Relaxed structures from a DFT study of the reaction O-H* + Hf(NEtMe)4 → O-Hf(NEtMe)3* + HNEtMe (first ligand exchange) on hydroxylated monoclinic HfO2(-111), with 2.3 terminal OH and 2.3 bridging OH per nm²

They can include metastable forms and reference structures, such as a clean host or a free molecule. Learned potentials proposed many of the starting structures, and made any amorphous part.

A slab (H12Hf36O78), relaxed in r2SCAN+rVV10 with the first 45 atoms held:
126
Lattice="11.8704 0 0 -4.9449 11.0328 0 0 0 32.5" pbc="T T F"
H 5.751 0.775 6.004
H 0.148 4.439 6
H 6.411 8.122 6.001
O 6.536 0.742 6.556
O 0.933 4.409 6.553
O 7.196 8.091 6.554
H 7.313 2.317 6.789
H 1.708 5.995 6.787
H -3.897 9.674 6.787
O 7.827 3.063 7.194
O 2.221 6.74 7.193
O -3.384 10.418 7.194
O 10.59 0.437 7.717
O 4.985 4.115 7.717
O -0.62 7.793 7.717
O 4.18 0.523 7.891
O -1.425 4.201 7.891
O 4.84 7.878 7.891
O 1.743 1.992 8.309
Hf 9.5 2.307 8.263
O 8.008 5.67 8.308
Hf 3.895 5.984 8.263
O 2.403 9.348 8.307
Hf -1.71 9.662 8.263
Hf 6.26 0.164 8.485
O 8.253 0.694 8.528
Hf 3.756 2.563 8.468
Hf 0.655 3.841 8.484
O 2.648 4.372 8.528
Hf -1.849 6.241 8.467
Hf 6.92 7.519 8.484
O -2.957 8.05 8.527
Hf 4.416 9.918 8.467
Hf 0.508 0.409 8.787
Hf 6.774 4.087 8.787
Hf 1.168 7.764 8.787
O 5.817 2.115 9.188
O 0.213 5.793 9.187
O 6.478 9.47 9.187
O -0.555 2.245 9.378
O 5.71 5.923 9.378
O 0.105 9.6 9.378
O 8.502 3.201 9.729
O 2.897 6.879 9.728
O -2.708 10.556 9.728
O 3.698 2.766 10.435
O -1.907 6.444 10.435
O 4.359 10.121 10.435
O 6.613 0.147 10.787
O 1.008 3.825 10.787
O 7.273 7.503 10.787
O 0.205 0.299 10.939
O 6.471 3.977 10.939
O 0.866 7.655 10.938
Hf 5.491 1.977 11.297
Hf -0.114 5.654 11.297
Hf 6.151 9.332 11.297
Hf -0.268 2.276 11.547
Hf 5.998 5.954 11.547
Hf 0.393 9.631 11.547
O 4.225 0.413 11.62
O -1.38 4.091 11.62
O 4.886 7.768 11.62
O 9.626 1.681 11.678
O 4.02 5.359 11.677
O -1.585 9.037 11.677
Hf 8.511 3.495 11.753
Hf 2.906 7.173 11.752
Hf -2.699 10.85 11.752
Hf 8.361 0.118 11.987
Hf 2.755 3.796 11.987
Hf -2.85 7.474 11.987
O 1.77 1.793 12.358
O 8.036 5.471 12.358
O 2.43 9.148 12.358
O 7.237 1.951 12.504
O 1.632 5.629 12.503
O -3.973 9.306 12.503
O 4.551 3.008 12.848
O -1.055 6.685 12.847
O 5.212 10.364 12.847
O -0.28 2.532 13.579
O 5.986 6.211 13.579
O 0.382 9.889 13.578
O 8.802 3.524 13.924
O 3.197 7.201 13.924
O -2.408 10.879 13.924
O 2.424 3.658 14.084
O -3.181 7.335 14.084
O 3.085 11.013 14.084
Hf 1.47 1.68 14.514
Hf 7.736 5.358 14.514
Hf 2.131 9.035 14.514
O 5.595 1.391 14.739
O -0.01 5.068 14.739
O 6.255 8.746 14.739
Hf 7.59 1.926 14.807
Hf 4.494 3.21 14.812
Hf 1.985 5.603 14.806
Hf -1.111 6.888 14.811
Hf -3.62 9.281 14.806
Hf 5.154 10.566 14.811
O 0.242 0.094 15.006
Hf -1.259 3.466 15.038
O 6.507 3.771 15.007
Hf 5.007 7.144 15.038
O 0.902 7.449 15.006
Hf -0.599 10.821 15.038
O 9.663 1.567 15.405
O 4.058 5.244 15.406
O -1.547 8.922 15.406
O 3.263 1.663 15.574
O -2.342 5.341 15.574
O 3.924 9.018 15.574
O 0.418 2.713 16.1
O 6.684 6.391 16.1
O 1.079 10.068 16.1
H 0.933 3.462 16.503
H 7.198 7.14 16.503
H 1.593 10.817 16.503
O 7.302 1.336 16.732
O 1.696 5.012 16.731
O 7.963 8.69 16.732
H 8.086 1.298 17.286
H 2.48 4.975 17.286
H -3.125 8.652 17.286

A slab (C12H44Hf37N4O78), relaxed in r2SCAN+rVV10 with the first 45 atoms held:
175
Lattice="11.8704 0 0 -4.9449 11.0328 0 0 0 32.5" pbc="T T F"
H 5.751 0.775 6.004
H 0.148 4.439 6
H 6.411 8.122 6.001
O 6.536 0.742 6.556
O 0.933 4.409 6.553
O 7.196 8.091 6.554
H 7.313 2.317 6.789
H 1.708 5.995 6.787
H -3.897 9.674 6.787
O 7.827 3.063 7.194
O 2.221 6.74 7.193
O -3.384 10.418 7.194
O 10.59 0.437 7.717
O 4.985 4.115 7.717
O -0.62 7.793 7.717
O 4.18 0.523 7.891
O -1.425 4.201 7.891
O 4.84 7.878 7.891
O 1.743 1.992 8.309
Hf 9.5 2.307 8.263
O 8.008 5.67 8.308
Hf 3.895 5.984 8.263
O 2.403 9.348 8.307
Hf -1.71 9.662 8.263
Hf 6.26 0.164 8.485
O 8.253 0.694 8.528
Hf 3.756 2.563 8.468
Hf 0.655 3.841 8.484
O 2.648 4.372 8.528
Hf -1.849 6.241 8.467
Hf 6.92 7.519 8.484
O -2.957 8.05 8.527
Hf 4.416 9.918 8.467
Hf 0.508 0.409 8.787
Hf 6.774 4.087 8.787
Hf 1.168 7.764 8.787
O 5.817 2.115 9.188
O 0.213 5.793 9.187
O 6.478 9.47 9.187
O -0.555 2.245 9.378
O 5.71 5.923 9.378
O 0.105 9.6 9.378
O 8.502 3.201 9.729
O 2.897 6.879 9.728
O -2.708 10.556 9.728
O 3.698 2.755 10.426
O -1.905 6.466 10.446
O 4.367 10.121 10.434
O 6.608 0.139 10.791
O 1.004 3.836 10.788
O 7.293 7.514 10.807
O 0.204 0.284 10.944
O 6.475 3.984 10.937
O 0.863 7.665 10.95
Hf 5.494 1.971 11.285
Hf -0.138 5.678 11.334
Hf 6.164 9.326 11.291
Hf -0.269 2.28 11.521
Hf 6.003 5.972 11.528
O 4.223 0.412 11.629
O -1.392 4.084 11.583
O 4.879 7.778 11.59
Hf 0.385 9.637 11.613
O 9.629 1.667 11.674
Hf 8.513 3.483 11.745
O 4.021 5.377 11.674
Hf 2.896 7.19 11.745
O -1.589 9.029 11.698
Hf -2.686 10.839 11.752
Hf 2.758 3.817 11.947
Hf 8.357 0.109 11.977
Hf -2.8 7.443 12.045
O 1.77 1.783 12.327
O 8.041 5.469 12.36
O 2.42 9.165 12.362
O 7.225 1.936 12.494
O 1.623 5.651 12.512
O -3.971 9.298 12.561
O 4.569 3.023 12.814
O -1.068 6.626 12.925
O 5.21 10.323 12.855
O -0.271 2.587 13.541
O 6.013 6.298 13.549
O 0.338 9.862 13.654
O 8.801 3.467 13.878
O 3.19 7.218 13.907
O 2.421 3.703 14.003
O -2.379 10.872 13.954
O 3.092 11.026 14.077
O -3.141 7.361 14.181
Hf 1.458 1.703 14.447
Hf 7.727 5.336 14.465
Hf 2.08 9.044 14.51
O 5.605 1.43 14.813
Hf 7.6 1.923 14.786
Hf 4.503 3.266 14.76
Hf 1.99 5.6 14.775
Hf -3.6 9.315 14.754
Hf 5.143 10.572 14.805
O 0.006 5.076 14.905
O 6.289 8.777 14.882
O 0.245 0.103 14.972
Hf -1.265 3.449 15.029
O 6.522 3.785 14.974
Hf 4.989 7.17 15.009
Hf -1.125 6.859 15.069
O 0.919 7.438 15.085
Hf -0.637 10.944 15.229
O 9.691 1.559 15.403
O 3.244 1.785 15.418
O 4.11 5.29 15.354
O 9.47 5.232 15.483
O -1.567 8.984 15.627
O 3.919 9.025 15.563
O 0.423 2.668 16.061
O 6.672 6.359 16.098
O 1.159 10.1 16.105
H 1.002 3.394 16.437
H 7.233 7.08 16.435
H 1.702 10.832 16.492
O 1.958 4.707 16.631
O 7.416 1.361 16.744
O -3.712 8.767 16.81
H 1.565 0.131 17.145
H 2.82 4.664 17.052
H 8.264 1.317 17.194
H 5.273 2.525 17.157
H 7.36 8.967 17.309
H 2.298 1.682 17.44
N -1.206 6.862 17.417
N 3.688 0.054 17.474
H -1.454 4.086 17.492
H 8.709 6.098 17.594
H 0.876 7.187 17.591
C 2.344 0.634 17.723
H 0.405 5.511 17.725
C 0.111 6.522 17.988
Hf -1.783 8.964 17.983
C 4.75 2.314 18.095
H 3.791 2.832 18.132
C -2.218 6.043 18.134
H 5.628 0.386 18.213
H 1.225 9.345 18.2
C 4.635 0.808 18.332
C -1.878 4.573 18.376
H 9.085 4.033 18.651
H 7.352 7.491 18.694
H 2.072 0.567 18.781
H 5.387 2.737 18.875
H -2.387 6.479 19.133
H 0.106 6.616 19.077
H -1.144 4.44 19.17
C 1.037 9.172 19.261
H 4.349 0.647 19.381
H 6.501 8.891 19.36
C 7.368 8.214 19.512
N -0.377 8.942 19.52
N -3.255 8.96 19.472
H 1.639 8.299 19.56
H 1.432 10.037 19.81
C -3.227 9.947 20.535
H -2.319 10.547 20.479
H -4.091 10.631 20.475
H 6.235 6.809 20.699
C 7.126 7.43 20.803
C -0.536 8.428 20.875
H 7.977 6.778 21.016
H 0.057 7.501 20.986
H -1.578 8.146 21.02
H -3.241 9.501 21.538
H 6.975 8.084 21.661
H -0.604 10.348 21.898
C -0.098 9.385 21.985
H 0.977 9.566 21.967
H -0.342 8.959 22.961

A slab (C12H44Hf37N4O78), relaxed in r2SCAN+rVV10 with the first 45 atoms held:
175
Lattice="11.8704 0 0 -4.9449 11.0328 0 0 0 32.5" pbc="T T F"
H 5.751 0.775 6.004
H 0.148 4.439 6
H 6.411 8.122 6.001
O 6.536 0.742 6.556
O 0.933 4.409 6.553
O 7.196 8.091 6.554
H 7.313 2.317 6.789
H 1.708 5.995 6.787
H -3.897 9.674 6.787
O 7.827 3.063 7.194
O 2.221 6.74 7.193
O -3.384 10.418 7.194
O 10.59 0.437 7.717
O 4.985 4.115 7.717
O -0.62 7.793 7.717
O 4.18 0.523 7.891
O -1.425 4.201 7.891
O 4.84 7.878 7.891
O 1.743 1.992 8.309
Hf 9.5 2.307 8.263
O 8.008 5.67 8.308
Hf 3.895 5.984 8.263
O 2.403 9.348 8.307
Hf -1.71 9.662 8.263
Hf 6.26 0.164 8.485
O 8.253 0.694 8.528
Hf 3.756 2.563 8.468
Hf 0.655 3.841 8.484
O 2.648 4.372 8.528
Hf -1.849 6.241 8.467
Hf 6.92 7.519 8.484
O -2.957 8.05 8.527
Hf 4.416 9.918 8.467
Hf 0.508 0.409 8.787
Hf 6.774 4.087 8.787
Hf 1.168 7.764 8.787
O 5.817 2.115 9.188
O 0.213 5.793 9.187
O 6.478 9.47 9.187
O -0.555 2.245 9.378
O 5.71 5.923 9.378
O 0.105 9.6 9.378
O 8.502 3.201 9.729
O 2.897 6.879 9.728
O -2.708 10.556 9.728
O 3.699 2.754 10.425
O -1.904 6.466 10.445
O 4.366 10.121 10.434
O 6.609 0.138 10.791
O 1.003 3.837 10.787
O 7.292 7.513 10.807
O 0.203 0.284 10.943
O 6.475 3.984 10.936
O 0.864 7.665 10.95
Hf 5.497 1.969 11.283
Hf -0.138 5.678 11.334
Hf 6.162 9.327 11.29
Hf -0.27 2.281 11.524
Hf 6.003 5.97 11.53
O 4.223 0.412 11.624
O -1.393 4.085 11.581
O 4.879 7.776 11.59
Hf 0.384 9.638 11.614
O 9.629 1.667 11.678
Hf 8.513 3.482 11.747
O 4.021 5.376 11.673
Hf 2.897 7.19 11.746
O -1.588 9.03 11.701
Hf -2.686 10.842 11.75
Hf 2.757 3.817 11.942
Hf 8.356 0.11 11.98
Hf -2.801 7.443 12.043
O 1.77 1.785 12.321
O 8.042 5.468 12.36
O 2.42 9.164 12.364
O 7.225 1.937 12.495
O 1.624 5.65 12.513
O -3.97 9.3 12.557
O 4.569 3.019 12.809
O -1.068 6.627 12.923
O 5.205 10.319 12.854
O -0.271 2.593 13.543
O 6.011 6.29 13.553
O 0.34 9.872 13.654
O 8.805 3.473 13.887
O 3.196 7.214 13.906
O 2.424 3.699 13.997
O -2.376 10.882 13.952
O 3.089 11.027 14.081
O -3.147 7.357 14.174
Hf 1.462 1.706 14.443
Hf 7.734 5.337 14.469
Hf 2.083 9.044 14.511
Hf -3.6 9.314 14.745
O 5.604 1.427 14.822
Hf 7.596 1.923 14.797
Hf 4.509 3.262 14.75
Hf 1.99 5.595 14.77
Hf 5.142 10.571 14.804
O 0.241 0.102 14.945
O 0.006 5.074 14.906
O 6.288 8.774 14.883
Hf -1.265 3.449 15.043
O 6.52 3.786 14.973
Hf 4.991 7.167 15.013
Hf -1.122 6.869 15.063
O 0.922 7.435 15.06
Hf -0.647 10.934 15.231
O 9.691 1.555 15.408
O 3.249 1.791 15.432
O 4.102 5.284 15.364
O 9.473 5.245 15.502
O -1.572 8.98 15.601
O 3.917 9.022 15.564
O 0.43 2.651 16.052
O 6.676 6.354 16.101
O 1.149 10.085 16.117
H 1.013 3.376 16.432
H 7.24 7.068 16.444
H 1.695 10.816 16.498
O 1.939 4.679 16.626
O 7.416 1.373 16.754
O -3.712 8.788 16.801
H 1.526 0.231 16.972
H 2.794 4.631 17.061
H 8.267 1.321 17.198
H 7.356 8.968 17.301
H -0.864 4.299 17.358
N -1.124 6.926 17.419
N 3.611 0.039 17.476
H 2.278 1.698 17.563
H 4.568 1.906 17.554
H 0.695 5.836 17.63
H 0.887 7.576 17.583
C 2.257 0.614 17.685
H 8.893 5.974 17.677
H 5.57 0.567 18.049
C 0.25 6.772 17.951
Hf -1.823 8.967 18.018
C 4.566 0.966 18.132
C -1.476 4.54 18.231
C -1.997 5.978 18.153
H 9.567 3.831 18.304
H 1.109 9.607 18.376
H 7.447 7.274 18.594
H 1.865 0.408 18.687
H 0.251 6.805 19.043
H -0.815 4.383 19.084
H -2.132 6.334 19.186
H 6.446 8.564 19.269
C 7.369 7.967 19.433
C 0.9 9.395 19.425
N -3.33 8.828 19.458
C 4.291 1.33 19.586
N -0.49 9.013 19.621
H 3.355 1.877 19.708
H 1.579 8.581 19.727
H 5.096 1.979 19.938
H 1.186 10.282 20.005
H 4.264 0.441 20.214
H -4.361 10.395 20.445
H 6.339 6.423 20.543
C -3.436 9.799 20.531
H -2.592 10.486 20.513
C 7.161 7.126 20.693
H 8.063 6.553 20.921
C -0.648 8.402 20.935
H 0.02 7.524 21.009
H -1.667 8.024 21.02
H -3.445 9.34 21.529
H 6.919 7.738 21.563
C -0.339 9.308 22.127
H 0.698 9.646 22.125
H -0.983 10.189 22.139
H -0.503 8.76 23.058

A slab (C12H44Hf37N4O78), relaxed in r2SCAN+rVV10 with the first 45 atoms held:
175
Lattice="11.8704 0 0 -4.9449 11.0328 0 0 0 32.5" pbc="T T F"
H 5.751 0.775 6.004
H 0.148 4.439 6
H 6.411 8.122 6.001
O 6.536 0.742 6.556
O 0.933 4.409 6.553
O 7.196 8.091 6.554
H 7.313 2.317 6.789
H 1.708 5.995 6.787
H -3.897 9.674 6.787
O 7.827 3.063 7.194
O 2.221 6.74 7.193
O -3.384 10.418 7.194
O 10.59 0.437 7.717
O 4.985 4.115 7.717
O -0.62 7.793 7.717
O 4.18 0.523 7.891
O -1.425 4.201 7.891
O 4.84 7.878 7.891
O 1.743 1.992 8.309
Hf 9.5 2.307 8.263
O 8.008 5.67 8.308
Hf 3.895 5.984 8.263
O 2.403 9.348 8.307
Hf -1.71 9.662 8.263
Hf 6.26 0.164 8.485
O 8.253 0.694 8.528
Hf 3.756 2.563 8.468
Hf 0.655 3.841 8.484
O 2.648 4.372 8.528
Hf -1.849 6.241 8.467
Hf 6.92 7.519 8.484
O -2.957 8.05 8.527
Hf 4.416 9.918 8.467
Hf 0.508 0.409 8.787
Hf 6.774 4.087 8.787
Hf 1.168 7.764 8.787
O 5.817 2.115 9.188
O 0.213 5.793 9.187
O 6.478 9.47 9.187
O -0.555 2.245 9.378
O 5.71 5.923 9.378
O 0.105 9.6 9.378
O 8.502 3.201 9.729
O 2.897 6.879 9.728
O -2.708 10.556 9.728
O 3.699 2.755 10.426
O -1.905 6.466 10.445
O 4.366 10.121 10.434
O 6.608 0.14 10.791
O 1.004 3.837 10.787
O 7.292 7.513 10.806
O 0.203 0.284 10.943
O 6.475 3.984 10.937
O 0.863 7.666 10.95
Hf 5.495 1.971 11.286
Hf -0.138 5.678 11.333
Hf 6.163 9.327 11.291
Hf -0.27 2.281 11.521
Hf 6.003 5.971 11.53
O 4.223 0.412 11.625
O -1.392 4.085 11.582
O 4.879 7.777 11.59
Hf 0.385 9.638 11.613
O 9.628 1.667 11.675
Hf 8.513 3.483 11.746
O 4.021 5.377 11.674
Hf 2.897 7.191 11.746
O -1.588 9.029 11.7
Hf -2.686 10.84 11.751
Hf 2.759 3.816 11.945
Hf 8.357 0.11 11.978
Hf -2.802 7.442 12.043
O 1.768 1.784 12.322
O 8.042 5.468 12.361
O 2.421 9.165 12.362
O 7.226 1.937 12.497
O 1.624 5.65 12.512
O -3.972 9.297 12.559
O 4.569 3.021 12.815
O -1.07 6.625 12.923
O 5.209 10.323 12.856
O -0.274 2.59 13.541
O 6.013 6.293 13.552
O 0.342 9.872 13.653
O 8.804 3.472 13.883
O 3.194 7.217 13.907
O -2.382 10.876 13.947
O 2.421 3.701 14
O 3.091 11.026 14.08
O -3.143 7.357 14.177
Hf 1.457 1.702 14.442
Hf 7.731 5.336 14.47
Hf 2.082 9.046 14.512
Hf -3.6 9.314 14.748
O 5.606 1.427 14.819
Hf 7.598 1.922 14.791
Hf 4.503 3.263 14.761
Hf 1.988 5.599 14.767
Hf 5.143 10.57 14.806
O 0.003 5.078 14.908
O 6.287 8.775 14.881
O 0.244 0.101 14.969
Hf -1.266 3.45 15.035
O 6.522 3.783 14.974
Hf 4.991 7.167 15.012
Hf -1.128 6.869 15.062
O 0.916 7.438 15.055
Hf -0.642 10.937 15.228
O 9.69 1.558 15.408
O 3.242 1.781 15.414
O 4.105 5.288 15.357
O 9.47 5.24 15.503
O -1.578 8.993 15.609
O 3.919 9.023 15.565
O 0.424 2.661 16.057
O 6.674 6.354 16.101
O 1.151 10.082 16.119
H 1.006 3.387 16.432
H 7.24 7.07 16.44
H 1.692 10.816 16.504
O 1.952 4.689 16.623
O 7.411 1.355 16.748
O -3.716 8.75 16.803
H 2.815 4.655 17.045
H 1.545 0.111 17.133
H 8.26 1.31 17.197
H 5.274 2.529 17.152
H 7.358 8.946 17.306
H 2.266 1.669 17.407
N -1.156 6.932 17.414
N 3.667 0.053 17.474
H -1.107 4.208 17.462
H 0.886 7.475 17.534
H 0.601 5.749 17.609
C 2.319 0.626 17.705
H 8.835 6.025 17.654
C 0.214 6.711 17.925
H 3.744 2.843 18.049
Hf -1.825 8.977 18.019
C 4.708 2.334 18.068
H 5.596 0.418 18.231
C -2.072 6.038 18.163
C 4.598 0.831 18.33
C -1.596 4.6 18.358
H 1.131 9.492 18.387
H 9.427 3.956 18.602
H 7.413 7.374 18.668
H 2.044 0.578 18.762
H 5.303 2.779 18.869
H 0.237 6.763 19.013
H -0.855 4.511 19.153
H -2.239 6.453 19.172
H 4.297 0.686 19.378
H 6.426 8.657 19.37
C 0.911 9.268 19.432
C 7.364 8.079 19.5
N -3.349 8.96 19.46
N -0.502 8.982 19.631
H 1.555 8.422 19.707
H 1.232 10.127 20.041
H -4.329 10.694 20.2
C -3.49 10.019 20.442
H -2.579 10.618 20.5
H 6.394 6.559 20.695
C 7.236 7.249 20.779
H 8.144 6.664 20.943
H -0.59 6.489 21.032
C -0.729 8.66 21.036
H -1.799 8.61 21.211
H 0.949 7.281 21.394
C -0.131 7.342 21.536
H -3.674 9.64 21.455
H 7.069 7.868 21.661
H -0.329 9.477 21.662
H -0.326 7.24 22.606

A slab (C12H44Hf37N4O78), relaxed in r2SCAN+rVV10 with the first 45 atoms held:
175
Lattice="11.8704 0 0 -4.9449 11.0328 0 0 0 32.5" pbc="T T F"
H 5.751 0.775 6.004
H 0.148 4.439 6
H 6.411 8.122 6.001
O 6.536 0.742 6.556
O 0.933 4.409 6.553
O 7.196 8.091 6.554
H 7.313 2.317 6.789
H 1.708 5.995 6.787
H -3.897 9.674 6.787
O 7.827 3.063 7.194
O 2.221 6.74 7.193
O -3.384 10.418 7.194
O 10.59 0.437 7.717
O 4.985 4.115 7.717
O -0.62 7.793 7.717
O 4.18 0.523 7.891
O -1.425 4.201 7.891
O 4.84 7.878 7.891
O 1.743 1.992 8.309
Hf 9.5 2.307 8.263
O 8.008 5.67 8.308
Hf 3.895 5.984 8.263
O 2.403 9.348 8.307
Hf -1.71 9.662 8.263
Hf 6.26 0.164 8.485
O 8.253 0.694 8.528
Hf 3.756 2.563 8.468
Hf 0.655 3.841 8.484
O 2.648 4.372 8.528
Hf -1.849 6.241 8.467
Hf 6.92 7.519 8.484
O -2.957 8.05 8.527
Hf 4.416 9.918 8.467
Hf 0.508 0.409 8.787
Hf 6.774 4.087 8.787
Hf 1.168 7.764 8.787
O 5.817 2.116 9.188
O 0.213 5.793 9.187
O 6.478 9.47 9.187
O -0.556 2.245 9.378
O 5.71 5.923 9.378
O 0.104 9.6 9.378
O 8.502 3.201 9.728
O 2.897 6.879 9.728
O -2.708 10.556 9.728
O 3.7 2.77 10.434
O -1.905 6.448 10.432
O 4.363 10.13 10.436
O 6.617 0.153 10.791
O 1.008 3.823 10.788
O 7.275 7.507 10.785
O 0.204 0.299 10.94
O 6.47 3.975 10.941
O 0.865 7.657 10.94
Hf 5.489 1.978 11.296
Hf -0.112 5.654 11.293
Hf 6.151 9.335 11.299
Hf 5.998 5.958 11.543
O 4.223 0.412 11.603
Hf -0.27 2.277 11.551
O -1.382 4.09 11.606
O 4.882 7.77 11.6
Hf 0.394 9.638 11.555
O 9.622 1.681 11.685
Hf 8.513 3.497 11.749
O 4.025 5.356 11.687
O -1.58 9.037 11.687
Hf 2.906 7.174 11.751
Hf -2.696 10.849 11.754
Hf 8.364 0.114 11.994
Hf 2.756 3.795 11.984
Hf -2.849 7.476 11.981
O 8.039 5.473 12.346
O 2.432 9.153 12.349
O 1.768 1.791 12.354
O 7.232 1.952 12.518
O 1.631 5.629 12.5
O -3.973 9.307 12.507
O -1.058 6.673 12.843
O 4.536 2.977 12.854
O 5.207 10.347 12.863
O -0.284 2.545 13.582
O 6.002 6.256 13.565
O 0.396 9.932 13.587
O 8.819 3.531 13.918
O 3.206 7.202 13.912
O -2.388 10.874 13.928
O 2.423 3.667 14.078
O -3.178 7.339 14.077
O 3.088 11.023 14.097
Hf 1.472 1.678 14.499
Hf 7.744 5.373 14.495
Hf 2.14 9.036 14.507
O 5.604 1.418 14.841
Hf 7.587 1.95 14.771
Hf 4.478 3.226 14.818
O -0.008 5.061 14.755
Hf 1.986 5.606 14.799
Hf -1.107 6.884 14.804
O 6.267 8.753 14.779
Hf -3.609 9.282 14.804
Hf 5.159 10.565 14.835
O 6.498 3.799 14.888
O 0.251 0.095 14.994
Hf 5.009 7.15 15.033
O 0.904 7.434 14.973
Hf -1.259 3.469 15.058
Hf -0.59 10.825 15.078
O 9.655 1.561 15.391
O 4.062 5.257 15.397
O -1.541 8.904 15.397
O 3.242 1.676 15.557
O -2.343 5.344 15.576
O 3.923 9.003 15.576
O 1.113 10.005 16.041
O 0.44 2.702 16.099
O 6.686 6.38 16.102
H 0.952 3.452 16.501
H 7.207 7.124 16.502
O 1.714 5.022 16.735
O -3.865 8.685 16.741
O 7.425 1.771 16.835
H 1.307 10.308 16.981
H 8.355 1.609 17.102
H 5.767 3.368 17.067
H -3.049 8.615 17.244
H 2.515 4.974 17.266
H 4.587 1.022 17.429
H -0.886 10.337 17.442
H 11.254 0.626 17.513
H 5.05 10.382 17.53
H 10.453 2.77 17.764
H 4.153 3.492 17.86
C 5.236 3.708 17.961
H 5.353 4.798 17.967
C 4.462 0.138 18.07
C 5.795 10.923 18.135
H 9.007 3.624 18.358
H 0.549 8.691 18.411
H 6.531 10.185 18.46
H 2.443 0.708 18.562
C 9.747 2.858 18.613
N 0.827 10.783 18.574
N 9.098 1.605 18.935
C 3.372 0.468 19.086
Hf 7.01 1.411 19.068
N 5.795 3.064 19.132
C 0.831 9.449 19.158
C 10.027 0.557 19.314
H 10.344 3.244 19.455
H 1.833 9.205 19.516
H 3.667 1.333 19.683
H -1.77 10.661 19.754
H 6.132 5.692 19.869
H 4.533 10.826 19.88
H 10.788 0.958 20.005
H 0.147 9.35 20.009
H 4.271 3.984 20.246
C 5.336 3.722 20.353
C 6.139 4.975 20.693
H 7.177 4.705 20.896
N 7.136 1.062 21.093
H 5.215 0.261 21.17
H 5.406 3.021 21.186
H 8.937 2.086 21.407
H 5.733 5.473 21.577
C 6.038 0.483 21.855
C 8.199 1.517 21.972
H 1.892 9.502 21.968
H 8.725 0.692 22.469
H 5.649 1.227 22.572
C 1.449 10.248 22.63
H 7.801 2.169 22.765
H 0.554 9.818 23.083
H 2.159 10.451 23.433
